Relaxed surfaces of Cu24AsS2Se9 (P1)

Miller indices refer to the conventional cell with roughly a = 7.0 Å, b = 6.9 Å, c = 14.3 Å, alpha = 84.8°, beta = 93.1°, gamma = 120.9°. A slab's termination, or an adsorbate's site, needn't be the most stable one. Unless it was free, the lattice is the bulk crystal's, which may come from another functional.

A (001) slab (1 As, 24 Cu, 2 S and 9 Se atoms), relaxed in r2SCAN with the first 13 atoms held:
36
Lattice="6.8444 0 0 3.2666 6.0741 0 0 0 26.232" pbc="T T F"
Cu 1.108 0.932 10.973
Cu 7.871 5.078 11.139
S 5.697 1.032 11.347
S 5.576 5.08 11.327
As 2.121 3.026 11.632
Cu 4.585 2.964 11.902
Cu 3.009 3.018 13.947
Se 5.405 3.065 14.308
Se 1.887 0.931 14.588
Se 8.677 5.019 14.654
Cu 6.433 1.101 15.15
Cu 6.398 5.079 15.332
Cu 3.959 1.444 15.766
Cu 7.829 5.212 7.428
Se 3.332 5.279 7.405
Se 3.364 1.142 7.503
Se 6.727 3.145 7.473
Cu 4.381 3.264 7.968
Cu 1.102 1.211 8.263
Cu 8.409 3.54 9.244
Cu 6.06 5.442 9.183
Cu 5.832 0.211 9.281
Cu 3.315 1.832 9.849
Cu 6.072 2.714 9.793
Cu 3.702 4.434 10.108
Cu 3.961 4.196 16.08
Cu 8.347 3.021 16.167
Cu 1.785 0.462 16.934
Cu 8.476 5.705 16.877
Cu 5.801 2.658 17.007
Cu 3.313 2.529 17.958
Cu 6.566 4.769 18.138
Se 4.245 4.735 18.431
Cu 6.691 0.748 18.503
Se 7.816 2.775 18.531
Se 4.385 0.673 18.878

A (001) slab (1 As, 24 Cu, 2 S and 9 Se atoms), relaxed in r2SCAN with the first 18 atoms held:
36
Lattice="6.8444 0 0 3.2666 6.0741 0 0 0 26.232" pbc="T T F"
Se 6.727 3.145 6.223
Cu 7.829 5.212 6.178
Se 3.332 5.279 6.155
Se 3.364 1.142 6.253
Cu 4.381 3.264 6.718
Cu 1.102 1.211 7.013
Cu 6.06 5.442 7.933
Cu 5.832 0.211 8.031
Cu 8.409 3.54 7.994
Cu 6.072 2.714 8.543
Cu 3.315 1.832 8.599
Cu 3.702 4.434 8.858
Cu 1.108 0.932 9.723
Cu 7.871 5.078 9.889
S 5.697 1.032 10.097
S 5.576 5.08 10.077
As 2.121 3.026 10.382
Cu 4.585 2.964 10.652
Cu 3.012 3.104 12.651
Se 5.419 3.003 13.123
Se 1.893 0.949 13.347
Se 8.665 5.099 13.406
Cu 6.297 4.983 14.076
Cu 6.514 1.065 14.236
Cu 3.894 1.736 14.529
Cu 8.318 3.059 14.89
Cu 3.741 4.482 14.893
Cu 8.123 5.784 15.599
Cu 1.999 0.493 15.742
Cu 5.755 2.981 15.702
Cu 3.262 2.662 16.765
Cu 6.614 0.816 16.945
Cu 6.52 4.843 17.224
Se 7.74 2.833 17.25
Se 4.197 4.826 17.254
Se 4.349 0.795 17.663

A (001) slab with H added as an adsorbate (1 As, 24 Cu, 1 H, 2 S and 9 Se atoms), relaxed in r2SCAN with the first 18 atoms held:
37
Lattice="6.8444 0 0 3.2666 6.0741 0 0 0 26.232" pbc="T T F"
Se 6.727 3.145 6.223
Cu 7.829 5.212 6.178
Se 3.332 5.279 6.155
Se 3.364 1.142 6.253
Cu 4.381 3.264 6.718
Cu 1.102 1.211 7.013
Cu 6.06 5.442 7.933
Cu 5.832 0.211 8.031
Cu 8.409 3.54 7.994
Cu 6.072 2.714 8.543
Cu 3.315 1.832 8.599
Cu 3.702 4.434 8.858
Cu 1.108 0.932 9.723
Cu 7.871 5.078 9.889
S 5.697 1.032 10.097
S 5.576 5.08 10.077
As 2.121 3.026 10.382
Cu 4.585 2.964 10.652
Cu 2.971 2.937 12.644
Se 5.366 2.937 13.072
Se 1.771 0.83 13.341
Se 8.617 4.831 13.737
Cu 6.167 4.959 14.183
Cu 6.368 1.009 14.346
Cu 3.729 1.586 14.547
Cu 8.051 3.189 15.436
Cu 3.456 4.62 15.415
H 5.028 1.383 15.607
Cu 5.463 3.063 15.605
Cu 1.673 0.65 15.709
Cu 7.925 5.77 15.936
Cu 3.514 1.836 17.149
Cu 6.79 4.137 17.448
Cu 6.742 0.032 17.482
Se 4.415 4.044 17.533
Se 1.146 2.05 17.579
Se 7.802 6.072 18.322

A (001) slab with H added as an adsorbate (1 As, 24 Cu, 1 H, 2 S and 9 Se atoms), relaxed in r2SCAN with the first 18 atoms held:
37
Lattice="6.8444 0 0 3.2666 6.0741 0 0 0 26.232" pbc="T T F"
Se 6.727 3.145 6.223
Cu 7.829 5.212 6.178
Se 3.332 5.279 6.155
Se 3.364 1.142 6.253
Cu 4.381 3.264 6.718
Cu 1.102 1.211 7.013
Cu 6.06 5.442 7.933
Cu 5.832 0.211 8.031
Cu 8.409 3.54 7.994
Cu 6.072 2.714 8.543
Cu 3.315 1.832 8.599
Cu 3.702 4.434 8.858
Cu 1.108 0.932 9.723
Cu 7.871 5.078 9.889
S 5.697 1.032 10.097
S 5.576 5.08 10.077
As 2.121 3.026 10.382
Cu 4.585 2.964 10.652
Cu 3.006 2.402 12.422
Se 5.017 2.967 13.536
Se 1.532 1.015 13.68
Se 8.384 5.061 14.141
Cu 5.583 5.033 14.62
Cu 6.218 1.206 14.689
Cu 2.831 2.878 14.81
Cu 4.081 0.389 15.739
Cu 7.457 3.682 15.773
Cu 3.281 5.076 15.957
Cu 1.582 1.105 16.091
Cu 4.941 2.924 16.086
Cu 5.567 5.049 17.161
Cu 5.94 0.909 17.336
Cu 2.485 3.133 17.371
Se 3.338 1.001 17.896
Se 6.704 3.061 17.889
Se 2.879 5.086 18.656
H 4.374 5.145 18.794

A (001) slab with CO added as an adsorbate (1 As, 1 C, 24 Cu, 1 O, 2 S and 9 Se atoms), relaxed in r2SCAN with the first 18 atoms held:
38
Lattice="6.8444 0 0 3.2666 6.0741 0 0 0 26.232" pbc="T T F"
Se 4.385 0.673 6.104
Cu 6.691 0.748 6.479
Se 7.816 2.775 6.451
Se 4.245 4.735 6.551
Cu 6.566 4.769 6.844
Cu 3.313 2.529 7.024
Cu 1.785 0.462 8.048
Cu 5.801 2.658 7.975
Cu 8.476 5.705 8.105
Cu 8.347 3.021 8.815
Cu 3.961 4.196 8.902
Cu 3.959 1.444 9.216
Cu 6.398 5.079 9.65
Cu 6.433 1.101 9.832
Se 8.677 5.019 10.328
Se 1.887 0.931 10.394
Se 5.405 3.065 10.674
Cu 3.009 3.018 11.035
Cu 4.553 2.96 13.203
As 2.122 3.046 13.363
S 5.664 0.998 13.618
S 5.53 5.045 13.628
Cu 1.09 0.912 13.832
Cu 7.82 5.058 13.851
Cu 3.581 4.65 14.852
Cu 3.135 1.791 15.097
Cu 6.363 2.666 15.053
Cu 5.308 0.409 15.845
Cu 6.136 5.239 15.839
Cu 8.467 3.721 15.933
Cu 1.058 1.148 16.492
Cu 4.458 3.172 16.742
Se 3.332 5.193 17.315
Se 3.34 1.101 17.387
Se 6.706 3.044 17.471
Cu 7.818 5.151 18.048
C 7.881 5.216 19.886
O 7.939 5.253 21.018

A (001) slab with CO added as an adsorbate (1 As, 1 C, 24 Cu, 1 O, 2 S and 9 Se atoms), relaxed in r2SCAN with the first 18 atoms held:
38
Lattice="6.8444 0 0 3.2666 6.0741 0 0 0 26.232" pbc="T T F"
Se 6.727 3.145 6.223
Cu 7.829 5.212 6.178
Se 3.332 5.279 6.155
Se 3.364 1.142 6.253
Cu 4.381 3.264 6.718
Cu 1.102 1.211 7.013
Cu 6.06 5.442 7.933
Cu 5.832 0.211 8.031
Cu 8.409 3.54 7.994
Cu 6.072 2.714 8.543
Cu 3.315 1.832 8.599
Cu 3.702 4.434 8.858
Cu 1.108 0.932 9.723
Cu 7.871 5.078 9.889
S 5.697 1.032 10.097
S 5.576 5.08 10.077
As 2.121 3.026 10.382
Cu 4.585 2.964 10.652
Cu 3.106 3.092 12.763
Se 5.477 3.064 12.994
Se 8.716 5.06 13.394
Se 1.991 1.066 13.486
Cu 6.518 1.084 13.859
Cu 6.362 5.056 13.883
Cu 3.897 4.917 14.856
Cu 4.525 2.167 14.96
Cu 8.264 3.013 14.975
Cu 8.216 5.636 15.673
Cu 2.536 0.676 15.796
Cu 5.936 3.96 16.085
Cu 6.794 1.381 16.378
Cu 3.263 3.365 16.74
Se 4.518 1.369 17.266
Se 4.28 5.446 17.309
Se 7.849 3.295 17.431
Cu 6.665 5.386 18.029
C 6.659 5.479 19.856
O 6.65 5.521 20.99

A (001) slab (1 As, 24 Cu, 2 S and 9 Se atoms), relaxed in r2SCAN with the first 18 atoms held:
36
Lattice="6.8444 0 0 3.2666 6.0741 0 0 0 26.232" pbc="T T F"
Se 4.385 0.673 6.104
Cu 6.691 0.748 6.479
Se 7.816 2.775 6.451
Se 4.245 4.735 6.551
Cu 6.566 4.769 6.844
Cu 3.313 2.529 7.024
Cu 1.785 0.462 8.048
Cu 5.801 2.658 7.975
Cu 8.476 5.705 8.105
Cu 8.347 3.021 8.815
Cu 3.961 4.196 8.902
Cu 3.959 1.444 9.216
Cu 6.398 5.079 9.65
Cu 6.433 1.101 9.832
Se 8.677 5.019 10.328
Se 1.887 0.931 10.394
Se 5.405 3.065 10.674
Cu 3.009 3.018 11.035
Cu 4.558 2.969 13.131
As 2.142 3.022 13.384
S 5.673 1.009 13.563
S 5.495 5.085 13.584
Cu 7.779 5.075 13.729
Cu 1.082 0.948 14.021
Cu 3.755 4.397 15.013
Cu 3.286 1.817 15.173
Cu 6.023 2.608 15.206
Cu 5.735 0.137 15.629
Cu 8.316 3.531 15.658
Cu 6.11 5.419 15.714
Cu 1.08 1.137 16.662
Cu 4.404 3.131 17.09
Se 3.331 1.045 17.495
Se 6.741 3.057 17.507
Cu 7.817 5.136 17.536
Se 3.324 5.188 17.483
